Relaxed crystal structures

BiSb2As (R3m), relaxed in r2SCAN+D4:
{"group": "R3m", "cell": {"a": 4.244, "c": 22.802}, "sites": [["Sb", "3a", 0, 0, 0], ["As", "3a", 0, 0, 0.2404], ["Bi", "3a", 0, 0, 0.5121], ["Sb", "3a", 0, 0, 0.7343]]}

AgSbSe2 (Pnma), relaxed in r2SCAN+D4:
{"group": "Pnma", "cell": {"a": 6.491, "b": 4.057, "c": 16.167}, "sites": [["Sb", "4c", 0.2456, 0.25, 0.0583], ["Ag", "4c", 0.77, 0.75, 0.1747], ["Se", "4c", 0.6397, 0.25, 0.0808], ["Se", "4c", 0.1758, 0.75, 0.1672]]}

AgSbSeS (Pnma), relaxed in r2SCAN+D4:
{"group": "Pnma", "cell": {"a": 6.333, "b": 3.967, "c": 15.963}, "sites": [["Sb", "4c", 0.2481, 0.25, 0.0578], ["Ag", "4c", 0.7581, 0.75, 0.1673], ["S", "4c", 0.6296, 0.25, 0.0788], ["Se", "4c", 0.1754, 0.75, 0.1695]]}

AgSbS2 (Pnma), relaxed in r2SCAN+D4:
{"group": "Pnma", "cell": {"a": 6.217, "b": 3.863, "c": 15.558}, "sites": [["Sb", "4c", 0.2438, 0.25, 0.0581], ["Ag", "4c", 0.766, 0.75, 0.1779], ["S", "4c", 0.6319, 0.25, 0.0813], ["S", "4c", 0.1751, 0.75, 0.1653]]}

CuSbSe2 (Pnma), relaxed in r2SCAN:
{"group": "Pnma", "cell": {"a": 6.394, "b": 3.992, "c": 15.08}, "sites": [["Sb", "4c", 0.2302, 0.25, 0.0625], ["Cu", "4c", 0.7484, 0.75, 0.1715], ["Se", "4c", 0.627, 0.25, 0.0978], ["Se", "4c", 0.1228, 0.75, 0.1771]]}

AgCuSb2Se4 (P21/m), relaxed in r2SCAN+D4:
{"group": "P2_1/m", "cell": {"a": 6.421, "b": 4.013, "c": 15.604, "beta": 92.08}, "sites": [["Sb", "2e", 0.2341, 0.25, 0.0551], ["Cu", "2e", 0.7604, 0.75, 0.1628], ["Se", "2e", 0.6298, 0.25, 0.0953], ["Se", "2e", 0.1329, 0.75, 0.1636], ["Sb", "2e", 0.7485, 0.25, 0.4302], ["Ag", "2e", 0.2782, 0.75, 0.3235], ["Se", "2e", 0.15, 0.25, 0.4212], ["Se", "2e", 0.6844, 0.75, 0.314]]}

Ge5Sb2Te5 (P3m1), relaxed in r2SCAN:
{"group": "P3m1", "cell": {"a": 4.192, "c": 22.761}, "sites": [["Sb", "1a", 0, 0, 0], ["Sb", "1b", "1/3", "2/3", 0.0695], ["Ge", "1c", "2/3", "1/3", 0.1615], ["Te", "1a", 0, 0, 0.2238], ["Ge", "1b", "1/3", "2/3", 0.3228], ["Te", "1c", "2/3", "1/3", 0.3855], ["Ge", "1a", 0, 0, 0.4859], ["Te", "1b", "1/3", "2/3", 0.5486], ["Ge", "1c", "2/3", "1/3", 0.6491], ["Te", "1a", 0, 0, 0.7117], ["Ge", "1b", "1/3", "2/3", 0.8124], ["Te", "1c", "2/3", "1/3", 0.8746]]}

AgCuSb2S4 (P21/m), relaxed in r2SCAN+D4:
{"group": "P2_1/m", "cell": {"a": 6.142, "b": 3.816, "c": 15.008, "beta": 91.63}, "sites": [["Sb", "2e", 0.2341, 0.25, 0.0584], ["Cu", "2e", 0.7536, 0.75, 0.1667], ["S", "2e", 0.6222, 0.25, 0.0988], ["S", "2e", 0.1259, 0.75, 0.1637], ["Sb", "2e", 0.7454, 0.25, 0.4314], ["Ag", "2e", 0.2757, 0.75, 0.3203], ["S", "2e", 0.1413, 0.25, 0.4203], ["S", "2e", 0.6852, 0.75, 0.3166]]}

AgCuSb2S4 (C2/c), relaxed in r2SCAN+D4:
{"group": "C2/c", "cell": {"a": 12.319, "b": 4.604, "c": 12.844, "beta": 97.92}, "sites": [["Cu", "4a", 0, 0, 0], ["Ag", "4e", 0, 0.532, 0.25], ["Sb", "8f", 0.2483, 0.0423, 0.3772], ["S", "8f", 0.1021, 0.2832, 0.9221], ["S", "8f", 0.1424, 0.1592, 0.198]]}

AgCuSb2S4 (Pmc21), relaxed in r2SCAN+D4:
{"group": "Pmc2_1", "cell": {"a": 3.817, "b": 15.004, "c": 6.1}, "sites": [["Sb", "2a", 0, 0.8222, 0.229], ["Cu", "2b", 0.5, 0.9259, 0.7513], ["S", "2a", 0, 0.856, 0.6244], ["S", "2b", 0.5, 0.9309, 0.1252], ["Sb", "2b", 0.5, 0.7021, 0.7622], ["Ag", "2a", 0, 0.5727, 0.2495], ["S", "2b", 0.5, 0.6775, 0.3699], ["S", "2a", 0, 0.5902, 0.832]]}
